Relaxed point defects in Ag2MgGeTe4 (I-4)

Each is one defect in a periodic cell, named by the atoms that it adds and removes. Nearby atoms may have rearranged, and its site needn't be the most stable one. Unless it was free, the lattice is the bulk crystal's, which may come from another functional.

Mg in place of one Te atom (Ag12Ge6Mg7Te23, charge +4), relaxed in r2SCAN:
48
Lattice="3.204 -9.612 -6.2247 3.204 9.612 -6.2247 9.612 -3.204 6.2247" pbc="T T T"
Ag 6.424 -3.226 -9.404
Ag 5.95 3.545 -8.782
Mg 10.616 -1.194 -7.987
Te 4.84 1.349 -7.787
Te 4.886 -4.793 -7.749
Te 7.835 -1.606 -7.75
Ag 9.475 -3.322 -6.309
Ge 6.256 -6.426 -6.237
Ge 6.395 -0.035 -6.202
Ge 6.384 6.39 -6.166
Te 11.33 -1.46 -4.859
Te 7.809 -4.934 -4.754
Te 8.024 1.446 -4.788
Te 4.807 4.855 -4.791
Te 14.227 -5.006 -4.677
Te 4.843 -1.495 -4.701
Mg 6.58 3.299 -3.349
Ag 9.704 -0.022 -3.156
Ag 9.493 -6.375 -3.147
Mg 12.648 -3.303 -3.142
Mg 6.41 -3.154 -3.121
Ag 3.277 0.146 -3.142
Te 4.833 1.878 -1.655
Te 8.099 -1.587 -1.556
Te 8.1 4.784 -1.55
Te 11.222 -10.948 -1.48
Te 10.975 -4.767 -1.469
Te 1.751 -1.552 -1.472
Te 11.143 1.693 -1.54
Te 8.137 -8.121 -1.44
Te 4.762 -4.696 -1.404
Ag 12.299 6.045 -0.374
Ag 12.831 -6.307 -0.056
Ag 12.812 -0.105 -0.1
Ag 6.373 0.046 -0.093
Ag 6.48 -6.428 0.039
Ge 9.56 -3.118 -0.008
Ge 9.562 3.144 -0.043
Ge 9.792 -9.429 0.139
Mg 3.137 0.424 0.05
Te 7.93 -4.533 1.514
Te 11.121 -1.661 1.507
Te 7.963 1.73 1.461
Te 11.281 -7.899 1.633
Te 4.557 -1.479 1.551
Mg 9.65 0.147 2.994
Mg 9.479 -6.253 3.051
Ag 6.398 -2.97 3.239

Mg in place of one Te atom (Ag12Ge6Mg7Te23, charge +3, atomic moments summing to 0.7 μB), relaxed in r2SCAN:
48
Lattice="3.204 -9.612 -6.2247 3.204 9.612 -6.2247 9.612 -3.204 6.2247" pbc="T T T"
Ag 6.411 -3.243 -9.402
Ag 5.941 3.548 -8.778
Mg 10.618 -1.207 -7.979
Te 7.836 -1.545 -7.812
Te 4.837 1.347 -7.779
Te 4.894 -4.815 -7.732
Ag 9.425 -3.305 -6.338
Ag 3.239 -3.106 -6.277
Ge 6.224 -6.465 -6.18
Ge 6.403 -0.04 -6.205
Ge 6.397 6.378 -6.168
Te 11.323 -1.476 -4.865
Te 8.027 1.445 -4.796
Te 4.816 4.857 -4.785
Te 14.227 -4.993 -4.681
Te 7.812 -4.935 -4.744
Te 4.855 -1.489 -4.692
Mg 6.571 3.271 -3.348
Ag 9.704 -0.024 -3.15
Ag 9.506 -6.381 -3.149
Mg 12.646 -3.294 -3.143
Mg 6.415 -3.161 -3.126
Ag 3.285 0.156 -3.126
Te 4.826 1.897 -1.636
Te 8.08 4.794 -1.564
Te 11.216 -10.944 -1.481
Te 8.142 -8.14 -1.467
Te 10.986 -4.763 -1.471
Te 1.755 -1.567 -1.47
Te 8.1 -1.602 -1.547
Te 11.14 1.709 -1.539
Te 4.769 -4.693 -1.415
Ag 12.315 6.06 -0.365
Ag 12.815 -0.096 -0.093
Ag 6.369 0.054 -0.101
Ge 9.557 3.169 -0.051
Ag 6.503 -6.429 0.034
Ge 9.563 -3.129 -0.006
Mg 3.125 0.424 0.046
Ge 9.772 -9.43 0.135
Te 7.946 -4.541 1.528
Te 11.119 -1.659 1.509
Te 7.977 1.738 1.45
Te 11.268 -7.906 1.629
Te 4.549 -1.478 1.551
Mg 9.655 0.157 3.002
Mg 9.488 -6.259 3.056
Ag 6.402 -2.971 3.239

Mg in place of one Te atom (Ag12Ge6Mg7Te23, charge -3, atomic moments summing to 0.6 μB), loosely relaxed in r2SCAN:
48
Lattice="3.204 -9.612 -6.2247 3.204 9.612 -6.2247 9.612 -3.204 6.2247" pbc="T T T"
Mg 6.57 2.342 -9.982
Ag 6.374 -3.164 -9.426
Te 8.04 -1.521 -7.892
Te 5.009 -4.933 -7.753
Te 4.85 1.291 -7.775
Ag 5.532 4.154 -7.689
Ag 9.819 -3.143 -6.415
Ge 6.5 -0.169 -6.259
Ge 6.374 -6.667 -6.087
Ag 3.321 -3.424 -6.087
Ag 3.756 -9.12 -5.642
Te 8.171 -4.902 -5.017
Te 14.418 -4.829 -4.903
Te 4.997 5.009 -4.912
Te 7.972 1.468 -4.787
Te 4.968 -1.628 -4.658
Te 11.324 -1.563 -4.702
Mg 5.812 -9.273 -3.664
Mg 6.533 -3.551 -3.306
Mg 6.414 3.252 -3.273
Ag 9.567 -6.443 -3.178
Mg 12.717 -3.435 -3.21
Ag 9.517 -0.128 -3.099
Ag 3.258 -0.009 -3.144
Te 5.025 -5.607 -2.205
Te 7.969 -8.267 -1.834
Te 8.239 4.719 -1.694
Te 4.831 1.713 -1.646
Te 11.117 1.68 -1.647
Te 7.982 -1.852 -1.535
Te 11.155 -4.93 -1.434
Te 11.409 -11.218 -1.348
Te 1.634 -1.376 -1.338
Ge 3.537 -3.05 -0.294
Ge 9.631 -9.582 -0.1
Ag 6.612 -6.6 -0.079
Ge 9.634 -3.276 -0.055
Ag 12.803 0.059 -0.073
Ag 6.331 -0.033 -0.022
Ge 9.634 3.172 -0.041
Te 11.184 -1.71 1.424
Te 8.067 -4.742 1.474
Te 8.108 1.619 1.464
Te 4.599 -1.442 1.669
Te 11.241 -8.189 1.819
Ag 6.53 -2.956 3.07
Mg 9.686 -0.01 3.132
Mg 9.721 -6.224 3.24
